Relaxed structures: Fm-3m Pt(100) on Pnma BaCO3(101)

8 cells of Pt(100) on 1 of BaCO3(101), with [011] along [010]; the film is strained by −2.1% and −4.4% in the plane and +4.5% along its normal. The learned potential PET-MAD placed the film on the substrate, for up to three pairs of terminations. DFT then relaxed up to 6 Å on each side of the interface, with the rest of the substrate held and the rest of the film rigid, and the same atoms of each slab alone.

The interface (Ba16C16O48Pt48), relaxed in r2SCAN+rVV10:
128
Lattice="5.3228 0 0 0 10.9029 0 0 0 46.08" pbc="T T F"
O 2.86 10.708 7.092
O 5.108 10.702 7.102
C 3.984 0.339 7.391
Ba 1.323 2.091 7.457
O 0.213 4.519 7.908
O 2.439 4.506 7.922
O 3.985 1.497 8.004
C 1.327 5.086 8.182
Ba 1.328 8.829 8.197
O 1.331 6.248 8.78
O 3.989 8.286 9.045
Ba 3.989 5.659 9.806
C 3.989 9.294 9.841
O 1.33 2.111 10.076
O 2.875 9.822 10.22
O 5.105 9.817 10.226
Ba 3.992 1.452 10.785
C 1.33 3.216 10.753
O 2.446 3.745 11.11
O 0.215 3.75 11.104
O 2.871 7.011 12.124
O 5.113 7.011 12.124
Ba 1.331 9.323 12.448
C 3.992 7.542 12.497
O 0.21 0.952 12.989
O 2.452 0.952 12.989
O 3.992 8.628 13.201
Ba 1.331 5.095 13.308
C 1.331 1.482 13.362
O 1.331 2.512 14.146
O 3.992 4.622 14.217
C 3.992 5.652 15.001
Ba 3.992 2.038 15.055
O 1.331 9.408 15.162
O 2.871 6.181 15.374
O 5.113 6.181 15.374
Ba 3.992 8.714 15.915
C 1.331 10.495 15.866
O 0.21 0.122 16.238
O 2.452 0.122 16.238
O 2.871 3.404 17.255
O 5.113 3.404 17.255
C 3.992 3.935 17.627
Ba 1.331 5.716 17.578
O 0.21 8.248 18.119
O 2.452 8.248 18.119
O 3.992 5.021 18.331
Ba 1.331 1.488 18.438
C 1.331 8.778 18.492
O 3.992 1.014 19.347
O 1.331 9.807 19.276
C 3.992 2.044 20.131
Ba 3.992 9.334 20.185
O 1.331 5.801 20.292
O 2.871 2.574 20.504
O 5.113 2.574 20.504
Ba 3.992 5.106 21.045
C 1.331 6.887 20.996
O 0.213 7.409 21.367
O 2.448 7.409 21.367
O 2.875 10.719 22.349
O 5.111 10.718 22.35
C 3.993 0.35 22.698
Ba 1.331 2.128 22.661
O 3.993 1.462 23.363
O 0.211 4.671 23.351
O 2.453 4.67 23.351
Ba 1.332 8.767 23.623
C 1.332 5.172 23.746
O 3.993 8.236 24.512
O 1.332 6.156 24.585
C 3.994 9.356 25.183
O 1.332 2.32 25.362
Ba 3.994 5.815 25.447
O 2.878 9.914 25.481
O 5.109 9.913 25.483
Ba 3.994 1.344 26.022
C 1.332 3.27 26.195
O 2.466 3.75 26.608
O 0.199 3.751 26.608
Pt 2.673 4.372 28.64
Pt 5.317 4.376 28.639
Pt 0.005 7.088 28.74
Pt 2.659 7.084 28.741
Pt 0.004 9.772 28.844
Pt 2.663 9.769 28.844
Pt 2.658 1.548 28.988
Pt 0.008 1.55 28.988
Pt 3.993 5.581 30.694
Pt 1.332 5.617 30.752
Pt 1.333 8.33 30.826
Pt 3.994 8.318 30.821
Pt 1.333 0.145 30.933
Pt 3.994 0.142 30.932
Pt 3.994 2.931 30.874
Pt 1.333 2.95 30.875
Pt 2.666 6.926 32.841
Pt 5.322 6.927 32.841
Pt 0.003 1.516 32.922
Pt 2.663 1.515 32.922
Pt 0.001 4.255 32.88
Pt 2.664 4.254 32.88
Pt 0.002 9.646 32.909
Pt 2.663 9.646 32.909
Pt 1.332 0.126 34.953
Pt 3.994 0.126 34.953
Pt 1.332 2.852 34.953
Pt 3.994 2.852 34.953
Pt 1.332 5.577 34.953
Pt 3.994 5.577 34.953
Pt 1.332 8.303 34.953
Pt 3.994 8.303 34.953
Pt 0 1.488 37.004
Pt 2.662 1.488 37.004
Pt 0 4.214 37.004
Pt 2.662 4.214 37.004
Pt 0 6.939 37.004
Pt 2.662 6.939 37.004
Pt 0 9.665 37.004
Pt 2.662 9.665 37.004
Pt 1.331 0.127 39.008
Pt 3.992 0.127 39.008
Pt 1.331 2.853 39.008
Pt 3.992 2.853 39.008
Pt 1.331 5.579 39.008
Pt 3.992 5.579 39.008
Pt 1.331 8.304 39.008
Pt 3.992 8.304 39.008

The strained slab of Fm-3m Pt(100) alone (Pt48), relaxed in r2SCAN+rVV10:
48
Lattice="5.3228 0 0 0 10.9029 0 0 0 24" pbc="T T F"
Pt 0.006 1.517 6.907
Pt 2.667 1.517 6.907
Pt 0.005 4.243 6.907
Pt 2.667 4.243 6.907
Pt 0.005 6.969 6.907
Pt 2.667 6.969 6.907
Pt 0.005 9.695 6.907
Pt 2.667 9.695 6.907
Pt 1.337 0.151 8.916
Pt 3.999 0.151 8.916
Pt 1.337 2.877 8.916
Pt 3.999 2.877 8.916
Pt 1.337 5.603 8.916
Pt 3.998 5.603 8.916
Pt 1.337 8.328 8.916
Pt 3.998 8.329 8.916
Pt 0.008 1.506 10.958
Pt 2.67 1.506 10.958
Pt 0.008 4.231 10.958
Pt 2.669 4.231 10.958
Pt 0.008 6.957 10.958
Pt 2.669 6.957 10.958
Pt 0.008 9.683 10.958
Pt 2.67 9.683 10.958
Pt 1.341 0.132 13.02
Pt 4.002 0.132 13.02
Pt 1.341 2.858 13.02
Pt 4.002 2.858 13.02
Pt 1.341 5.583 13.02
Pt 4.002 5.583 13.02
Pt 1.341 8.309 13.02
Pt 4.002 8.309 13.02
Pt 0.008 1.494 15.071
Pt 2.67 1.494 15.071
Pt 0.008 4.22 15.071
Pt 2.67 4.22 15.071
Pt 0.008 6.946 15.071
Pt 2.67 6.946 15.071
Pt 0.008 9.671 15.071
Pt 2.67 9.671 15.071
Pt 1.339 0.133 17.075
Pt 4.001 0.133 17.075
Pt 1.339 2.859 17.075
Pt 4.001 2.859 17.075
Pt 1.339 5.585 17.075
Pt 4.001 5.585 17.075
Pt 1.339 8.31 17.075
Pt 4.001 8.31 17.075
